Relaxed structures: amorphous SiO2/HfO2 with an oxide layer of 75% Pr and 25% Be

Each slab has the added oxide between SiO2 below and HfO2 above. Learned potentials melted, quenched and relaxed it. DFT then relaxed only its middle, for up to 12 steps.

A slab (Be2Hf24O107Pr6Si24), relaxed in r2SCAN:
163
Lattice="10.5 0 0 0 10.5 0 0 0 29" pbc="T T F"
O 7.79 6.24 5.33
O 10.41 6.859 5.32
O 4.939 6.402 5.381
O 6.233 4.165 5.555
O 9.533 4.225 5.66
O 2.525 7.428 5.704
O 0.733 9.463 5.691
O 2.498 0.951 5.87
Si 6.339 5.727 5.885
Si 9.263 5.832 5.912
O 10.414 1.648 5.976
O 7.831 2.153 5.951
Si 0.988 7.881 6.04
O 5.089 1.95 6.114
Si 1.001 0.464 6.317
Si 6.422 2.822 6.422
Si 9.294 2.764 6.386
Si 3.802 6.824 6.497
Si 3.625 1.691 6.781
O 2.949 3.075 7.268
O 3.467 5.588 7.53
O 6.349 5.993 7.491
O 9.305 6.053 7.536
O 4.55 7.909 7.462
O 0.857 7.606 7.642
O 0.977 0.293 7.923
O 1.061 4.887 7.879
O 3.947 0.714 8.015
O 9.174 3.035 8.009
O 6.599 3.22 8.009
O 7.126 8.416 7.966
Si 2.572 4.368 8.142
Si 5.906 7.375 8.197
Si 0.24 6.236 8.272
O 9.079 9.995 8.655
O 6.504 0.295 8.759
Si 7.905 3.385 8.986
Si 7.565 9.588 8.985
Si 4.959 0.467 9.239
Si 0.071 10.31 9.202
O 2.422 3.943 9.713
O 8.288 4.782 9.819
O 0.623 6.439 9.812
O 5.658 7.217 9.798
O 0.244 8.978 10.141
O 4.642 9.599 10.061
O 0.185 1.061 10.201
O 5 1.732 10.236
O 7.663 2.314 10.178
O 7.277 9.106 10.553
Si 5.689 8.538 10.768
Si 0.302 7.561 10.949
Si 6.302 2.224 11.077
Si 1.649 4.073 11.149
Si 9.015 5.255 11.224
O -0.001 4.495 11.307
O 9.29 6.911 11.376
Si 0.867 1.053 11.695
O 2.087 0.073 11.815
O 5.949 3.569 11.789
O 1.405 2.62 11.92
O 2.587 4.986 12.046
O 6.686 1.006 12.161
O 1.237 7.732 12.205
O 5.322 8.403 12.288
O 8.207 4.742 12.546
O 10.113 0.851 12.739
Be 6.568 4.502 12.79
Pr 3.101 8.949 12.998
Pr 8.57 9.541 13.013
Si 6.166 1.028 13.707
Pr 10.148 3.357 13.657
O 4.564 0.67 13.784
O 5.548 5.059 13.838
Hf 3.047 5.069 13.999
O 3.75 7.044 14.3
O 6.641 2.448 14.382
O 3.713 3.045 14.372
O 1.248 4.616 14.511
O 7.016 10.406 14.478
O 2.103 0.736 14.839
Si 3.5 1.489 14.808
O 7.383 7.526 14.8
O 9.52 9.037 15.039
Hf 5.58 6.567 15.218
O 9.293 2.086 15.34
Be 7.85 2.388 15.551
Si 8.726 7.762 15.749
Hf 5.39 3.539 15.775
O 3.982 5.104 15.887
O 6.744 5.039 16
O 9.727 6.53 16.009
O 4.296 1.476 16.255
Pr 0.195 0.374 16.445
O 7.069 2.442 16.832
Pr 6.853 10.489 17.006
O 8.135 8.274 17.181
O 5.31 6.675 17.385
O 1.848 6.893 17.544
O 4.993 9.222 17.479
O 1.748 4.394 17.575
O 1.941 9.726 17.594
Hf 0.063 5.672 17.654
O 5.1 4.051 17.752
O 8.79 4.649 17.761
Hf 3.428 5.62 17.896
O 8.861 0.139 18.045
Hf 3.687 0.172 18.034
O 0.446 1.948 18.133
Hf 6.939 5.289 18.074
O 5.588 1.096 18.645
Pr 8.794 2.513 18.91
O 10.248 7.171 18.903
O 3.19 1.821 19.065
Hf 1.633 3.145 19.147
Hf 5.365 8.039 19.138
Hf 1.718 8.284 19.08
Hf 8.78 8.668 19.141
Hf 5.008 2.812 19.309
O 7.079 6.878 19.263
O 3.572 7.046 19.339
O 6.836 3.943 19.61
O 0.029 4.27 19.647
O 3.431 4.328 19.63
O 6.92 9.437 19.621
O 0.07 9.494 19.708
O 3.499 9.533 19.673
O 1.715 3.04 21.304
O 5.213 3.039 21.304
O 8.714 3.039 21.305
O 1.712 8.29 21.305
O 5.214 8.29 21.308
O 8.714 8.29 21.308
O 1.715 0.315 21.5
O 5.216 0.314 21.5
O 8.714 0.314 21.505
O 1.717 5.565 21.497
O 5.213 5.564 21.501
O 8.715 5.563 21.504
Hf 3.465 4.45 21.789
Hf 6.963 4.451 21.789
Hf 10.466 4.451 21.788
Hf 3.464 9.702 21.789
Hf 6.964 9.7 21.794
Hf 10.465 9.7 21.792
Hf 1.716 1.787 22.887
Hf 5.215 1.785 22.888
Hf 8.714 1.786 22.889
Hf 1.716 7.035 22.887
Hf 5.214 7.035 22.89
Hf 8.716 7.035 22.89
O 3.466 0.639 23.314
O 6.964 0.638 23.319
O 10.465 0.638 23.314
O 3.464 3.079 23.261
O 6.96 3.078 23.26
O 10.465 3.077 23.258
O 3.465 5.888 23.316
O 6.963 5.889 23.314
O 10.468 5.886 23.313
O 3.461 8.329 23.259
O 6.964 8.328 23.265
O 10.465 8.325 23.262

A slab (Be2Hf24O107Pr6Si24), relaxed in r2SCAN:
163
Lattice="10.5 0 0 0 10.5 0 0 0 29" pbc="T T F"
O 7.074 5.351 5.233
O 8.519 3.264 5.304
O 4.987 6.878 5.393
O 9.658 9.838 5.425
O 0.181 1.954 5.573
O 0.359 4.674 5.585
O 10.15 7.222 5.596
O 5.812 2.971 5.671
O 3.707 4.437 5.708
O 2.232 6.563 5.663
O 7.643 7.976 5.674
Si 7.146 3.866 5.902
Si 6.57 6.749 5.883
Si 9.993 3.36 5.996
Si 3.713 6.039 6.056
Si 9.18 8.419 6.1
Si 0.029 0.477 6.224
Si 0.732 6.16 6.165
O 3.584 1.677 6.316
Si 4.358 3.107 6.405
O 1.559 10.446 6.433
Si 2.772 0.63 7.275
O 7.267 3.893 7.526
O 6.54 6.491 7.472
O 9.819 3.483 7.607
O 9.779 0.637 7.669
O 3.912 6.239 7.66
O 9.44 8.628 7.719
O 0.684 6.24 7.795
O 3.672 9.899 7.876
O 4.418 3.445 7.975
O 2.139 1.494 8.503
Si 8.556 4.02 8.481
Si 5.299 6.483 8.484
Si 9.726 9.904 8.745
O 8.817 5.601 8.804
O 5.289 8.003 9.016
Si 10.299 6.254 9.186
Si 4.163 9.127 9.227
Si 4.72 3.847 9.519
O 0.665 9.994 9.513
O 5.466 5.327 9.578
O 8.632 0.114 9.779
O 8.443 3.038 9.772
Si 1.391 0.935 9.851
O 10.134 7.673 9.931
O 2.968 8.316 10.01
O 0.108 1.893 10.32
O 5.613 2.815 10.335
O 3.306 4.13 10.312
O 0.409 5.252 10.297
O 4.886 10.137 10.278
Si 8.97 1.58 10.396
O 2.329 0.794 11.107
Be 0.024 8.339 11.22
Si 2.838 7.842 11.55
Pr 10.195 3.908 11.815
Si 5.221 9.849 11.827
O 8.57 1.853 11.923
Si 3.184 4.639 11.855
O 3.187 6.288 11.922
O 1.359 8.176 12.107
O 9.477 9.035 12.146
O 6.673 9.218 12.116
Pr 6.382 2.726 12.432
O 4.056 8.722 12.356
O 1.846 3.909 12.497
O 7.963 6.929 12.513
O 5.079 0.713 12.693
O 4.346 3.914 12.734
Si 8.025 8.532 12.757
Pr 2.963 1.772 13.011
O 8.515 4.505 13.561
Be 8.637 6.104 13.557
Pr 0.201 8.824 14.259
O 8.232 8.972 14.325
O 2.12 10.41 14.353
O 9.474 6.738 14.677
O 6.511 3.383 14.825
Pr 4.303 8.173 14.784
Si 8.018 3.907 15.03
O 6.28 7.305 15.133
O 3.682 2.191 15.359
O 8.977 2.638 15.428
O 1.93 7.628 15.364
O 3.836 5.965 15.615
Hf 8.006 7.352 15.941
Hf 2.632 0.765 16.072
O 0.84 1.691 16.103
O 1.407 4.985 16.246
O 8.088 5.032 16.187
Si 2.334 6.286 16.156
Pr 4.766 3.99 16.401
O 4.142 9.834 16.41
Si 9.962 2.244 16.642
O 9.001 8.836 16.951
O 9.39 1.149 17.731
O 10.06 3.49 17.719
O 2.52 6.574 17.8
O 7.018 6.572 17.812
O 6.487 1.007 17.994
O 2.95 0.845 18.093
O 6.355 9.005 18.09
O 6.315 3.804 18.24
O 9.931 6.069 18.186
Hf 8.084 10.045 18.235
O 3.042 3.689 18.253
Hf 1.226 4.841 18.296
Hf 8.144 4.947 18.323
Hf 4.784 10.34 18.26
O 1.139 8.589 19.346
Hf 6.612 2.304 19.538
Hf 6.372 7.465 19.496
O 4.303 8.893 19.517
Hf 2.696 2.186 19.566
Hf 9.949 2.167 19.589
Hf 2.837 7.526 19.59
Hf 10.024 7.522 19.583
O 8.339 3.446 19.738
O 8.362 8.693 19.673
O 1.022 3.448 19.779
O 4.701 1.34 19.929
O 8.182 0.899 20.007
O 1.077 0.971 20.045
O 4.696 6.356 19.989
O 1.245 6.104 20.052
O 8.026 6.141 20.052
O 2.905 2.129 21.679
O 6.41 2.126 21.679
O 9.908 2.129 21.682
O 2.905 7.38 21.681
O 6.41 7.376 21.676
O 9.911 7.377 21.676
O 6.408 4.849 21.869
O 9.909 4.849 21.878
O 2.909 4.85 21.876
O 2.908 10.102 21.878
O 6.409 10.098 21.872
O 9.908 10.1 21.873
Hf 1.157 0.716 22.165
Hf 4.659 0.714 22.161
Hf 8.159 0.716 22.163
Hf 1.159 5.965 22.165
Hf 4.659 5.964 22.16
Hf 8.159 5.963 22.159
Hf 2.908 3.377 23.265
Hf 6.408 3.378 23.262
Hf 9.908 3.378 23.268
Hf 2.907 8.628 23.266
Hf 6.409 8.626 23.262
Hf 9.908 8.627 23.262
O 1.158 2.083 23.64
O 4.658 2.081 23.634
O 8.159 2.083 23.638
O 1.156 7.333 23.639
O 4.66 7.33 23.635
O 8.159 7.332 23.632
O 1.159 4.526 23.692
O 4.659 4.523 23.687
O 8.155 4.526 23.689
O 1.155 9.775 23.69
O 4.659 9.773 23.689
O 8.157 9.774 23.689

A slab (Be2Hf24O107Pr6Si24), relaxed in r2SCAN:
163
Lattice="10.5 0 0 0 10.5 0 0 0 29" pbc="T T F"
O 1.726 0.815 5.39
O 8.563 4.352 5.444
O 8.873 7.211 5.523
O 9.904 9.843 5.511
O 4.494 1.259 5.589
O 7.326 1.817 5.714
O 9.898 2.016 5.748
O 2.766 3.223 5.771
O 5.592 3.574 5.995
Si 0.227 0.651 6.052
Si 2.967 1.622 6.082
Si 8.563 2.838 6.129
Si 8.208 5.837 6.1
O 6.58 5.995 6.052
Si 5.797 2.002 6.257
O 1.761 5.754 6.276
Si 9.53 8.482 6.339
Si 2.728 4.519 6.725
Si 5.654 4.928 6.861
O 0.451 7.987 6.893
O 4.114 5.325 6.986
Si 1.43 6.865 7.427
O 8.553 8.902 7.552
O 0.432 0.506 7.668
O 2.876 1.287 7.677
O 8.455 3.114 7.743
O 8.64 5.703 7.671
O 5.712 1.647 7.828
O 2.188 3.916 8.14
O 2.737 7.598 8.057
O 6.353 4.644 8.307
Si 7.969 4.474 8.517
Si 1.719 0.686 8.652
O 0.811 6.047 8.679
Si 8.082 9.222 9.05
O 6.681 10.021 8.97
Si 6.012 0.997 9.287
O 2.216 9.792 9.25
Si 1.505 4.751 9.393
Si 2.799 8.348 9.477
O 1.482 1.661 9.831
O 7.943 7.765 9.758
O 8.332 4.469 10.031
O 4.331 8.234 10.031
O 4.601 0.591 10.115
O 9.003 10.135 10.062
O 6.563 2.113 10.283
O 0.542 3.979 10.396
O 2.729 5.221 10.493
O 1.889 7.673 10.646
Be 0.72 2.517 10.727
Pr 4.723 3.46 11.31
Si 7.833 7.458 11.343
Si 4.851 7.9 11.531
Si 8.167 4.638 11.618
Si 2.364 6.455 11.597
O 6.263 7.188 11.608
Si 4.46 0.281 11.695
Si 9.239 10.007 11.687
O 0.357 9.842 11.831
O 8.598 6.171 11.89
O 2.882 0.189 12.027
O 6.636 4.28 12.082
O 0.814 1.952 12.164
O 3.807 6.882 12.241
O 8.431 8.687 12.159
O 4.981 9.341 12.301
Si 1.341 0.458 12.458
O 9.099 3.685 12.47
O 5.127 1.407 12.633
O 8.768 0.609 12.751
O 1.327 6.124 12.752
O 3.289 3.539 13.22
Pr 7.401 2.293 13.399
Pr 0.851 3.909 13.451
O 1.421 0.253 14.052
O 9.668 2.655 14.779
Pr 3.594 10.434 14.826
Si 3.663 3.506 14.85
Pr 0.627 7.227 14.938
O 5.272 3.439 14.955
O 9.525 8.666 15.066
Pr 9.931 0.279 15.277
O 10.27 5.071 15.255
O 2.988 2.081 15.468
O 7.68 4.5 15.538
O 2.772 4.748 15.471
O 2.455 8.643 15.56
O 7.285 1.849 15.714
Si 9.216 3.929 15.657
Be 6.501 3.348 15.898
O 1.079 0.166 17.249
O 3.69 10.436 17.235
O 9.107 3.521 17.257
O 1.177 6.904 17.311
O 3.7 6.905 17.41
O 8.957 6.939 17.407
O 8.916 10.409 17.383
O 1.25 3.402 17.459
O 3.77 3.436 17.491
O 6.481 3.468 17.513
O 6.48 6.96 17.461
O 6.45 10.328 17.48
Hf 2.594 5.135 17.594
Hf 2.562 8.595 17.596
Hf 7.642 1.566 17.711
Hf 2.544 1.76 17.661
Hf 7.726 5.296 17.751
Hf 7.791 8.639 17.826
Hf 5.083 6.924 18.947
Hf 10.389 6.915 18.913
Hf 5.067 10.413 18.949
Hf 10.401 10.482 18.919
Hf 5.082 3.436 19.005
Hf 10.425 3.45 18.95
O 9.237 1.735 19.057
O 3.997 8.7 19.125
O 3.961 1.631 19.16
O 3.982 5.187 19.193
O 9.22 5.163 19.157
O 9.255 8.699 19.2
O 1.273 5.216 19.339
O 1.27 8.724 19.27
O 1.278 1.665 19.394
O 6.478 1.661 19.39
O 6.513 5.204 19.4
O 6.539 8.658 19.43
O 0.129 3.436 21.06
O 5.378 3.436 21.066
O 0.127 6.938 21.062
O 5.376 6.939 21.067
O 0.126 10.436 21.061
O 5.375 10.437 21.067
O 2.657 3.437 21.26
O 7.905 3.438 21.264
O 2.655 6.937 21.261
O 7.903 6.94 21.265
O 2.654 10.437 21.261
O 7.903 10.438 21.264
Hf 1.543 1.688 21.544
Hf 1.544 5.185 21.545
Hf 1.542 8.687 21.545
Hf 6.792 1.688 21.552
Hf 6.794 5.188 21.55
Hf 6.79 8.689 21.554
Hf 9.381 3.437 22.648
Hf 9.38 6.938 22.648
Hf 9.379 10.437 22.648
Hf 4.129 3.436 22.651
Hf 4.127 6.936 22.651
Hf 4.126 10.437 22.651
O 0.174 1.688 23.016
O 5.423 1.687 23.024
O 0.175 5.185 23.016
O 5.424 5.186 23.021
O 0.174 8.688 23.019
O 5.422 8.687 23.026
O 2.982 1.688 23.074
O 8.234 1.688 23.077
O 2.983 5.187 23.075
O 8.235 5.19 23.076
O 2.982 8.687 23.073
O 8.235 8.689 23.077

A slab (Be2Hf24O107Pr6Si24), relaxed in r2SCAN:
163
Lattice="10.5 0 0 0 10.5 0 0 0 29" pbc="T T F"
O 9.453 1.031 5.289
O 2.692 1.472 5.301
O 0.976 9.902 5.281
O 3.265 4.152 5.524
O 4.354 6.725 5.547
O 9.105 8.671 5.487
O 3.424 9.337 5.474
O 8.498 3.562 5.67
Si 9.963 10.041 5.8
O 0.69 3.065 5.919
Si 2.359 10.477 5.896
O 5.934 4.643 5.959
O 8.193 6.123 6.014
Si 9.647 2.476 6.084
Si 2.338 2.895 6.051
Si 4.397 5.188 6.162
Si 4.208 8.184 6.294
Si 7.524 4.675 6.399
Si 8.807 7.499 6.62
O 5.645 8.907 6.572
O 9.979 10.101 7.422
O 2.252 0.192 7.528
O 10.143 7.243 7.484
O 9.347 2.107 7.647
O 2.799 2.696 7.608
O 3.351 7.867 7.647
O 3.961 5.355 7.73
O 7.769 8.031 7.727
O 7.481 0.161 7.774
Si 6.704 9.219 7.757
O 7.533 4.379 7.985
Si 9.003 0.622 8.204
Si 2.952 1.328 8.472
Si 3.072 6.487 8.482
O 1.5 6.109 8.616
O 4.458 0.77 8.736
Si 0.342 7.202 8.928
O 5.932 9.163 9.196
Si 7.054 4.576 9.514
O 6.818 6.21 9.597
O 1.18 8.455 9.553
O 9.248 0.353 9.742
O 2.169 1.525 9.883
Si 4.943 10.24 9.862
O 6.02 3.425 10.026
O 3.685 6.562 9.983
O 9.622 6.883 9.952
O 3.572 9.591 10.377
Si 8.185 6.435 10.517
O 8.265 4.756 10.704
Si 2.142 8.953 10.771
O 5.729 0.702 10.928
O 7.946 2.182 11.051
Si 9.107 1.058 11.185
Si 6.3 2.233 11.153
Si 1.523 1.282 11.36
O 10.497 1.867 11.444
O 1.269 10.126 11.516
Si 3.768 6.782 11.621
O 7.841 7.252 11.836
O 2.495 7.83 11.848
O 5.168 7.637 11.919
O 8.698 10.497 12.292
O 2.384 1.752 12.592
O 3.679 5.581 12.622
O 6.024 2.567 12.673
Si 6.483 7.308 12.823
Pr 7.919 4.116 13.232
O 6.402 5.853 13.523
O 0.358 7.161 13.542
Pr 10.329 9.304 13.542
Pr 6.76 0.425 13.903
O 6.835 8.497 13.855
Be 1.943 1.621 14.045
O 0.736 0.769 14.512
O 8.212 2.189 14.473
O 9.306 5.289 14.474
Si 0.201 6.098 14.744
O 1.54 5.137 14.933
Pr 4.21 5.401 14.921
O 2.655 2.612 15.088
O 8.748 10.034 15.143
O 4.787 0.781 15.232
Be 1.446 3.706 15.455
Hf 9.607 1.42 15.6
Si 4.087 2.127 15.812
O 5.09 3.404 15.795
Pr 7.868 7.546 15.915
O 0.181 3.105 16.045
O 5.593 6.768 16.024
O 10.358 7.002 16.066
O 3.83 1.883 17.413
O 9.193 1.264 17.545
O 4.031 5.106 17.692
O 6.707 8.383 17.743
Pr 5.233 10.285 17.705
O 6.549 1.795 17.811
O 3.971 8.344 17.758
O 9.254 8.583 17.815
O 1.33 5.047 17.888
O 6.613 5.063 17.924
O 9.329 5.105 17.858
O 1.161 1.481 18.002
O 1.265 8.62 17.977
Hf 0.069 3.417 18.146
Hf 5.353 3.451 18.129
Hf 5.245 6.784 18.105
Hf 0.044 6.82 18.174
Hf 0.031 10.232 18.389
Hf 7.828 1.532 19.363
Hf 2.634 1.599 19.392
Hf 2.719 5.075 19.383
Hf 7.968 5.066 19.41
Hf 2.733 8.53 19.375
Hf 7.903 8.559 19.428
O 3.721 10.409 19.387
O 9.057 3.193 19.471
O 3.857 3.29 19.541
O 9.092 6.84 19.641
O 3.845 6.758 19.683
O 9.08 10.339 19.725
O 1.301 3.341 19.831
O 1.325 6.792 19.822
O 6.555 6.841 19.828
O 6.571 10.294 19.761
O 6.553 3.328 19.861
O 1.3 10.306 19.933
O 2.452 1.566 21.519
O 7.703 1.565 21.52
O 2.452 5.06 21.517
O 7.701 5.062 21.521
O 2.45 8.565 21.514
O 7.7 8.563 21.519
O 5.174 1.561 21.708
O 10.424 1.568 21.715
O 5.173 5.058 21.713
O 10.422 5.064 21.712
O 5.172 8.559 21.711
O 10.422 8.565 21.715
Hf 1.042 3.316 22.003
Hf 6.292 3.31 22.001
Hf 1.037 6.814 21.998
Hf 6.288 6.81 22.002
Hf 1.038 10.316 22.001
Hf 6.289 10.311 22.001
Hf 3.706 1.56 23.102
Hf 8.955 1.565 23.106
Hf 3.703 5.057 23.102
Hf 8.954 5.062 23.105
Hf 3.701 8.559 23.099
Hf 8.951 8.563 23.105
O 2.411 3.314 23.478
O 4.853 3.306 23.527
O 7.66 3.313 23.478
O 10.103 3.316 23.531
O 2.407 6.815 23.47
O 4.848 6.808 23.526
O 7.656 6.816 23.477
O 10.099 6.812 23.527
O 2.408 10.311 23.474
O 4.85 10.31 23.523
O 7.658 10.313 23.477
O 10.1 10.315 23.526

A slab (Be2Hf24O107Pr6Si24), relaxed in r2SCAN:
163
Lattice="10.5 0 0 0 10.5 0 0 0 29" pbc="T T F"
O 9.097 1.572 5.298
O 8.231 4.339 5.386
O 7.171 6.848 5.388
O 8.261 9.441 5.443
O 0.413 10.182 5.687
Si 9.341 0.075 5.949
O 3.192 10.084 6.039
Si 8.939 3.014 6.089
O 5.529 4.785 6.058
Si 7.1 5.345 6.068
Si 7.196 8.347 6.075
O 5.653 8.899 6.093
O 5.599 0.946 6.272
O 2.897 3.779 6.511
O 10.487 3.394 6.6
Si 4.717 10.113 6.659
Si 1.708 10.411 6.67
O 1.726 1.472 7.109
O 7.702 2.66 7.113
Si 4.393 4.19 7.116
Si 1.526 3.075 7.174
Si 6.295 1.896 7.41
O 9.164 0.213 7.566
O 7.541 5.536 7.628
O 7.702 8.119 7.605
O 5.116 2.912 7.812
O 1.435 9.415 7.927
O 4.138 5.215 8.349
O 4.487 10.1 8.268
O 6.744 0.899 8.602
Si 7.386 6.855 8.571
O 1.603 3.578 8.708
Si 8.28 0.438 8.887
O 5.848 6.997 9.07
O 9.033 1.712 9.545
Si 1.491 9.292 9.537
Si 4.911 5.806 9.65
O 8.418 6.654 9.773
O 0.746 7.925 9.876
Si 4.302 10.148 9.857
O 2.995 9.222 10.136
O 8.137 9.828 10.072
Si 1.282 3.953 10.229
O 3.826 1.155 10.258
O 0.696 10.478 10.329
O 5.804 4.679 10.446
O 1.28 5.525 10.447
O 3.927 6.555 10.658
O 5.576 9.657 10.678
O 10.316 3.541 10.778
Si 9.154 2.437 10.962
O 2.515 3.316 11.054
Si 0.811 6.899 11.101
Si 7.079 9.553 11.316
O 7.705 3.006 11.387
Si 8.36 6.779 11.392
Si 3.183 1.919 11.513
Si 6.739 4.262 11.722
O 7.332 7.969 11.736
Si 0.522 0.359 11.904
O 9.893 6.912 11.855
O 9.759 1.404 12.08
O 7.763 5.461 12.086
Si 3.565 6.838 12.209
O 1.957 7.277 12.204
O 1.914 1.157 12.283
O 7.198 10.27 12.725
O 4.141 1.986 12.773
O 3.588 5.362 12.904
O 0.334 9.791 13.044
O 5.874 4.027 13.063
O 4.332 7.928 13.05
Si 4.622 4.661 13.934
Pr 6.181 8.703 14.296
Hf 2.937 1.659 14.405
Pr 1.626 8.288 14.522
O 0.108 6.599 14.612
Pr 9.507 0.714 14.832
O 3.718 3.604 14.788
O 7.771 7.153 14.789
O 3.17 10.21 14.839
O 8.071 2.465 14.879
O 1.128 2.253 15.028
O 5.365 5.609 14.995
Pr 1.265 4.843 15.334
O 2.868 6.345 15.525
Be 6.911 1.771 15.649
Pr 7.552 4.613 15.601
O 10.177 9.106 15.596
O 7.017 0.163 15.778
Hf 9.244 7.456 15.986
O 5.942 2.821 16.291
O 3.389 1.796 16.384
Be 4.409 3.106 16.423
O 4.994 8.392 16.464
O 9.727 5.605 16.789
Hf 4.435 6.324 16.829
Hf 3.544 9.852 16.8
O 10.376 0.942 17.096
O 2.203 8.402 17.075
O 6.442 5.955 17.327
Hf 1.552 1.998 17.413
O 4.107 4.288 17.472
O 8.034 8.239 17.535
O 8.412 3.494 17.648
O 1.291 4.044 17.564
Hf 6.801 9.898 17.787
O 4.948 0.268 17.904
O 2.234 0.282 18.127
Hf 9.809 4.544 18.52
O 8.076 0.553 18.635
O 3.271 6.395 18.573
Pr 6.405 3.765 18.733
Hf 9.953 0.423 18.992
O 2.804 2.519 19.069
Hf 2.607 4.527 19.121
Hf 7.108 7.048 19.087
Hf 2.102 8.008 19.106
O 0.175 2.236 19.418
O 8.56 5.731 19.39
O 6.24 8.884 19.43
Hf 3.777 0.778 19.52
O 0.394 9.168 19.549
O 0.906 5.616 19.566
O 3.497 9.193 19.576
O 5.371 2.027 19.72
O 5.709 5.762 19.7
O 1.934 0.436 21.236
O 7.186 0.443 21.243
O 1.937 3.94 21.238
O 7.187 3.934 21.243
O 1.936 7.438 21.242
O 7.186 7.438 21.242
O 4.658 0.439 21.432
O 9.907 0.437 21.432
O 4.659 3.937 21.436
O 9.909 3.939 21.434
O 4.66 7.437 21.437
O 9.907 7.438 21.436
Hf 0.523 2.188 21.718
Hf 5.776 2.188 21.729
Hf 0.524 5.689 21.724
Hf 5.773 5.687 21.726
Hf 0.523 9.188 21.722
Hf 5.773 9.189 21.724
Hf 3.187 0.436 22.822
Hf 8.439 0.438 22.827
Hf 3.186 3.936 22.824
Hf 8.439 3.937 22.827
Hf 3.188 7.436 22.826
Hf 8.438 7.437 22.826
O 1.893 2.189 23.192
O 7.144 2.191 23.206
O 9.587 2.187 23.247
O 1.893 5.688 23.199
O 7.144 5.689 23.199
O 9.585 5.688 23.25
O 1.893 9.192 23.197
O 4.334 9.187 23.248
O 7.143 9.191 23.197
O 9.585 9.188 23.25
O 4.334 2.185 23.25
O 4.334 5.686 23.25

A slab (Be2Hf24O107Pr6Si24), relaxed in r2SCAN:
163
Lattice="10.5 0 0 0 10.5 0 0 0 29" pbc="T T F"
O 8.393 4.509 5.119
O 8.244 7.063 5.109
O 7.973 9.884 5.194
O 0.347 5.81 5.33
O 7.394 2.097 5.461
O 5.726 4.216 5.594
O 3.001 4.612 5.623
Si 9.213 5.822 5.645
O 9.852 1.128 5.797
Si 7.237 3.66 5.898
Si 8.248 0.815 5.97
O 0.649 3.451 6.041
Si 8.273 8.459 5.95
Si 1.443 4.853 6.134
O 4.195 2.248 6.23
Si 4.308 3.884 6.317
O 9.821 8.393 6.387
Si 0.405 1.994 6.677
O 1.873 1.411 6.928
O 1.326 9.439 7.197
Si 3.43 1.327 7.318
O 9.158 5.789 7.272
O 7.431 8.527 7.366
O 3.8 10.243 7.422
O 7.784 0.582 7.524
O 7.485 3.846 7.511
O 1.698 5.361 7.664
Si 0.031 8.687 7.79
O 4.382 4.26 7.921
O 3.086 7.684 7.985
Si 2.68 9.255 8.045
O 10.147 2.132 8.073
Si 8.338 4.94 8.368
Si 7.905 9.722 8.404
Si 1.965 6.646 8.603
O 0.535 7.417 8.66
O 9.495 9.501 8.734
O 3.798 1.893 8.79
Si 4.189 3.41 9.301
O 9.23 4.04 9.406
O 7.644 6.033 9.351
Si 9.835 2.55 9.589
O 2.401 9.751 9.583
O 7.296 9.958 9.872
O 1.958 6.106 10.143
O 5.523 3.759 10.172
O 2.975 3.735 10.319
O 8.759 1.601 10.357
O 0.691 2.485 10.466
Si 8.148 6.219 10.898
Si 8.325 0.151 10.96
O 9.751 6.106 10.998
Si 2.841 10.237 11.078
O 3.163 1.336 11.169
Si 2.137 2.635 11.18
O 9.627 9.745 11.213
Si 0.842 6.305 11.348
O 7.589 7.529 11.614
O 0.991 7.877 11.632
Si 5.907 4.322 11.651
O 7.454 4.937 11.685
O 3.995 9.354 11.68
Si 0.296 9.205 12.14
O 1.522 10.287 12.095
O 4.891 5.464 12.252
O 7.554 0.177 12.359
Be 6.643 8.182 12.508
O 1.996 2.887 12.749
O 6.047 3.143 12.713
O 1.087 5.436 12.674
Be 4.408 9.274 13.136
O 5.724 8.608 13.526
O 10.422 9.136 13.686
Pr 4.32 2.138 13.897
Si 4.547 5.624 13.871
Si 7.75 0.466 13.97
Pr 8.046 3.977 14.053
O 8.871 1.585 14.235
O 3.793 10.25 14.237
Hf 1.411 4.247 14.275
O 3.708 6.935 14.307
O 6.314 1.043 14.426
O 3.57 4.41 14.38
Pr 1.551 0.061 14.718
O 5.953 5.439 14.665
O 10.154 3.738 14.934
O 7.944 9.618 14.888
O 2.038 2.376 15.273
O 8.373 6.145 15.585
Pr 9.658 8.085 15.584
Pr 5.693 9.749 15.745
O 1.272 5.772 15.833
O 1.775 8.474 15.856
O 7.234 3.54 16.12
Hf 3.027 6.946 16.206
O 4.603 2.092 16.273
Pr 9.473 1.941 16.612
Hf 6.753 5.739 16.577
O 10.459 10.239 16.587
O 5.091 7.099 16.716
Hf 2.749 2.345 17.158
O 2.433 0.462 17.321
O 7.189 0.916 17.304
Hf 6.083 2.592 17.57
O 2.955 5.407 17.627
O 1.011 3.363 17.732
Hf 1.412 9.294 17.834
Hf 0.807 5.353 17.855
O 10.491 7.515 17.859
O 7.203 7.267 18.002
O 5.479 9.725 18.036
O 3.126 8.11 18.093
O 6.634 4.502 18.276
O 4.023 3.109 18.572
O 8.77 2.55 18.664
Hf 5.094 7.872 18.732
O 9.433 5.344 18.798
Hf 6.951 0.051 19.232
Hf 8.817 7.43 19.165
O 8.593 9.401 19.346
Hf 3.554 4.787 19.491
O 6.272 2.047 19.608
Hf 8.118 4.035 19.593
O 0.896 9.666 19.647
O 5.059 5.976 19.666
O 1.637 5.682 19.774
O 6.067 8.943 20.232
O 7.708 6.408 20.767
O 9.949 7.489 20.982
O 9.408 3.529 21.207
O 4.256 3.934 21.346
Hf 0.181 9.465 21.42
O 4.273 0.555 21.505
O 6.887 0.553 21.454
O 9.594 0.657 21.483
O 6.784 4 21.464
O 4.323 7.404 21.47
O 1.502 4.027 21.688
Hf 0.832 6.024 21.671
Hf 5.763 2.281 21.841
Hf 0.431 2.225 21.948
Hf 5.869 5.815 21.871
O 1.574 0.368 22.013
O 1.595 7.972 22.218
Hf 5.67 9.494 22.184
Hf 8.445 7.236 22.543
O 6.469 7.763 22.673
Hf 8.356 3.928 22.866
O 9.748 5.66 22.879
Hf 8.224 0.615 23.019
Hf 3.05 4.03 22.991
O 9.184 9.136 22.982
Hf 3.29 7.377 23.128
Hf 3.149 0.751 23.152
O 7.117 2.367 23.349
O 4.396 2.351 23.381
O 4.475 5.643 23.39
O 7.318 5.602 23.368
O 2.02 5.786 23.432
O 9.592 2.284 23.501
O 1.919 2.36 23.553
O 3.851 9.332 23.576
O 6.607 10.171 23.759
